Relaxed structures: Ti2Ir6B

In Ti2Ir6B, every Ir atom was replaced by Ni, Cu or Pt. Each began in the structure of Ti2Ir6B, and the atoms and the lattice relaxed within its symmetry.

Ti2Ir6B (Fm-3m), relaxed in r2SCAN (VASP):
{"group": "Fm-3m", "cell": {"a": 7.915}, "sites": [["B", "4a", 0, 0, 0], ["Ir", "24e", 0, 0, 0.2589], ["Ti", "8c", 0.25, 0.25, 0.25]]}

Ti2Ir6B (Fm-3m), relaxed in PBEsol (VASP):
{"group": "Fm-3m", "cell": {"a": 7.874}, "sites": [["B", "4a", 0, 0, 0], ["Ir", "24e", 0, 0, 0.2594], ["Ti", "8c", 0.25, 0.25, 0.25]]}

Ti2Ir6B (Fm-3m), relaxed in BEEF-vdW (VASP):
{"group": "Fm-3m", "cell": {"a": 7.967}, "sites": [["B", "4a", 0, 0, 0], ["Ir", "24e", 0, 0, 0.2589], ["Ti", "8c", 0.25, 0.25, 0.25]]}

Ti2Ni6B (Fm-3m), unstable to distortion according to a learned potential, relaxed in BEEF-vdW (VASP):
{"group": "Fm-3m", "cell": {"a": 7.466}, "sites": [["B", "4a", 0, 0, 0], ["Ni", "24e", 0, 0, 0.2629], ["Ti", "8c", 0.25, 0.25, 0.25]]}

Ti2Cu6B (Fm-3m), unstable to distortion according to a learned potential, relaxed in PBEsol (VASP):
{"group": "Fm-3m", "cell": {"a": 7.582}, "sites": [["B", "4a", 0, 0, 0], ["Cu", "24e", 0, 0, 0.2642], ["Ti", "8c", 0.25, 0.25, 0.25]]}

Ti2Cu6B (Fm-3m), unstable to distortion according to a learned potential, relaxed in BEEF-vdW (VASP):
{"group": "Fm-3m", "cell": {"a": 7.732}, "sites": [["B", "4a", 0, 0, 0], ["Cu", "24e", 0, 0, 0.2631], ["Ti", "8c", 0.25, 0.25, 0.25]]}

Ti2Pt6B (Fm-3m), spin-polarized, unstable to distortion according to a learned potential, relaxed in BEEF-vdW (VASP):
{"group": "Fm-3m", "cell": {"a": 8.176}, "sites": [["B", "4a", 0, 0, 0], ["Pt", "24e", 0, 0, 0.2582], ["Ti", "8c", 0.25, 0.25, 0.25]]}

Ti2Cu6B (Fm-3m), held on the lattice of Ti2Ir6B, spin-polarized, relaxed in r2SCAN (VASP):
{"group": "Fm-3m", "cell": {"a": 7.915}, "sites": [["B", "4a", 0, 0, 0], ["Cu", "24e", 0, 0, 0.2617], ["Ti", "8c", 0.25, 0.25, 0.25]]}

Ti2Cu6B (Fm-3m), held on the lattice of Ti2Ir6B, spin-polarized, relaxed in PBEsol (VASP):
{"group": "Fm-3m", "cell": {"a": 7.874}, "sites": [["B", "4a", 0, 0, 0], ["Cu", "24e", 0, 0, 0.262], ["Ti", "8c", 0.25, 0.25, 0.25]]}

Ti2Cu6B (Fm-3m), held on the lattice of Ti2Ir6B, spin-polarized, relaxed in BEEF-vdW (VASP):
{"group": "Fm-3m", "cell": {"a": 7.967}, "sites": [["B", "4a", 0, 0, 0], ["Cu", "24e", 0, 0, 0.261], ["Ti", "8c", 0.25, 0.25, 0.25]]}
